Relaxed crystal structures

Rb2NiI6 (Fm-3m), relaxed in r2SCAN+rVV10:
{"group": "Fm-3m", "cell": {"a": 10.97}, "sites": [["Rb", "8c", 0.25, 0.25, 0.25], ["Ni", "4a", 0, 0, 0], ["I", "24e", 0.2399, 0, 0]]}

Rb2CuRhI6 (Fm-3m), relaxed in r2SCAN+rVV10:
{"group": "Fm-3m", "cell": {"a": 11.059}, "sites": [["Rb", "8c", 0.25, 0.25, 0.25], ["Rh", "4a", 0, 0, 0], ["Cu", "4b", 0.5, 0.5, 0.5], ["I", "24e", 0.2457, 0, 0]]}

Rb2SiI6 (P4/mnc), relaxed in r2SCAN+rVV10:
{"group": "P4/mnc", "cell": {"a": 7.692, "c": 11.805}, "sites": [["Rb", "4d", 0, 0.5, 0.25], ["Si", "2a", 0, 0, 0], ["I", "4e", 0, 0, 0.2299], ["I", "8h", 0.2056, 0.2804, 0]]}

Rb2SiI6 (P63mc), relaxed in r2SCAN+rVV10:
{"group": "P6_3mc", "cell": {"a": 7.886, "c": 13.122}, "sites": [["Rb", "2b", "1/3", "2/3", 0.885], ["Rb", "2a", 0, 0, 0.1457], ["Si", "2b", "1/3", "2/3", 0.2582], ["I", "6c", 0.1716, 0.8284, 0.3761], ["I", "6c", 0.4925, 0.5075, 0.141]]}
